Relaxed structures: Fm-3m Pt(100) on Fm-3m HoAs(100)

9 cells of Pt(100) on 4 of HoAs(100), with [01-1] along [011]; the film is strained by −2.4% and −2.4% in the plane and +3.5% along its normal. The learned potential PET-MAD placed the film on the substrate, for up to three pairs of terminations. DFT then relaxed up to 6 Å on each side of the interface, with the rest of the substrate held and the rest of the film rigid, and the same atoms of each slab alone.

The interface (As16Ho16Pt54), relaxed in r2SCAN+rVV10:
86
Lattice="8.1507 0 0 0 8.1507 0 0 0 34.56" pbc="T T F"
As 4.074 0.005 6.655
As 8.15 0.005 6.655
As 4.074 4.081 6.655
As 8.15 4.081 6.655
Ho 2.035 2.044 6.798
Ho 6.11 2.044 6.798
Ho 2.035 6.12 6.798
Ho 6.11 6.12 6.798
Ho -0.001 0.004 9.601
Ho 4.075 0.004 9.601
As 2.035 2.042 9.63
As 6.111 2.042 9.63
Ho -0.001 4.079 9.601
Ho 4.075 4.079 9.601
As 2.035 6.117 9.63
As 6.111 6.117 9.63
Ho 6.112 2.041 12.422
Ho 2.036 6.117 12.436
Ho 2.036 2.041 12.531
As 0.017 4.097 12.482
As 4.055 4.097 12.482
Ho 6.112 6.117 12.531
As 0.017 8.136 12.482
As 4.055 8.136 12.482
As 6.112 2.04 15.172
Ho 4.155 0.083 15.35
Ho 8.069 0.083 15.35
Ho 4.155 3.997 15.349
Ho 8.069 3.997 15.349
As 2.036 2.039 15.4
As 6.112 6.115 15.4
As 2.037 6.115 16.13
Pt 0.679 2.038 17.583
Pt 3.393 2.038 17.584
Pt 6.111 2.038 17.606
Pt 6.112 4.756 17.583
Pt 6.112 7.471 17.584
Pt 0.668 4.745 17.876
Pt 3.405 4.745 17.876
Pt 0.668 7.482 17.876
Pt 3.405 7.482 17.876
Pt 4.763 0.689 19.729
Pt 7.461 0.689 19.729
Pt 4.763 3.387 19.729
Pt 7.461 3.387 19.729
Pt 2.037 0.711 19.863
Pt 2.036 3.364 19.864
Pt 4.786 6.113 19.864
Pt 7.438 6.113 19.864
Pt 2.037 6.113 19.962
Pt 6.112 2.037 21.789
Pt 0.652 2.037 21.866
Pt 3.422 2.037 21.866
Pt 0.662 4.738 21.902
Pt 3.412 4.738 21.902
Pt 6.112 4.728 21.866
Pt 0.662 7.487 21.902
Pt 3.412 7.487 21.902
Pt 6.112 7.497 21.866
Pt 2.038 0.678 23.915
Pt 4.754 0.678 23.915
Pt 7.471 0.678 23.915
Pt 2.038 3.394 23.915
Pt 4.754 3.394 23.915
Pt 7.471 3.394 23.915
Pt 2.038 6.111 23.915
Pt 4.754 6.111 23.915
Pt 7.471 6.111 23.915
Pt 0.678 2.035 25.945
Pt 3.395 2.035 25.945
Pt 6.112 2.035 25.945
Pt 0.678 4.752 25.945
Pt 3.395 4.752 25.945
Pt 6.112 4.752 25.945
Pt 0.678 7.469 25.945
Pt 3.395 7.469 25.945
Pt 6.112 7.469 25.945
Pt 2.037 0.679 27.926
Pt 4.753 0.679 27.926
Pt 7.47 0.679 27.926
Pt 2.037 3.396 27.926
Pt 4.753 3.396 27.926
Pt 7.47 3.396 27.926
Pt 2.037 6.113 27.926
Pt 4.753 6.113 27.926
Pt 7.47 6.113 27.926

The strained slab of Fm-3m Pt(100) alone (Pt54), relaxed in r2SCAN+rVV10:
54
Lattice="8.1507 0 0 0 8.1507 0 0 0 24" pbc="T T F"
Pt 0.683 2.028 6.953
Pt 3.4 2.029 6.953
Pt 6.117 2.029 6.953
Pt 0.683 4.745 6.953
Pt 3.4 4.746 6.953
Pt 6.117 4.746 6.953
Pt 0.683 7.462 6.953
Pt 3.4 7.463 6.953
Pt 6.117 7.463 6.953
Pt 2.042 0.67 8.955
Pt 4.759 0.671 8.955
Pt 7.476 0.67 8.955
Pt 2.042 3.387 8.955
Pt 4.759 3.387 8.955
Pt 7.476 3.387 8.955
Pt 2.042 6.104 8.955
Pt 4.759 6.104 8.955
Pt 7.476 6.104 8.955
Pt 0.684 2.027 10.98
Pt 3.401 2.028 10.98
Pt 6.118 2.028 10.98
Pt 0.684 4.744 10.98
Pt 3.401 4.745 10.98
Pt 6.118 4.745 10.98
Pt 0.684 7.461 10.98
Pt 3.401 7.462 10.98
Pt 6.118 7.462 10.98
Pt 2.043 0.668 13.01
Pt 4.76 0.668 13.01
Pt 7.477 0.668 13.01
Pt 2.043 3.385 13.01
Pt 4.76 3.385 13.01
Pt 7.477 3.385 13.01
Pt 2.043 6.101 13.01
Pt 4.76 6.101 13.01
Pt 7.477 6.101 13.01
Pt 0.684 2.026 15.041
Pt 3.401 2.026 15.041
Pt 6.118 2.026 15.041
Pt 0.684 4.742 15.041
Pt 3.401 4.742 15.041
Pt 6.118 4.742 15.041
Pt 0.684 7.459 15.041
Pt 3.401 7.459 15.041
Pt 6.118 7.459 15.041
Pt 2.042 0.67 17.022
Pt 4.759 0.67 17.022
Pt 7.476 0.67 17.022
Pt 2.042 3.386 17.022
Pt 4.759 3.386 17.022
Pt 7.476 3.386 17.022
Pt 2.042 6.103 17.022
Pt 4.759 6.103 17.022
Pt 7.476 6.103 17.022
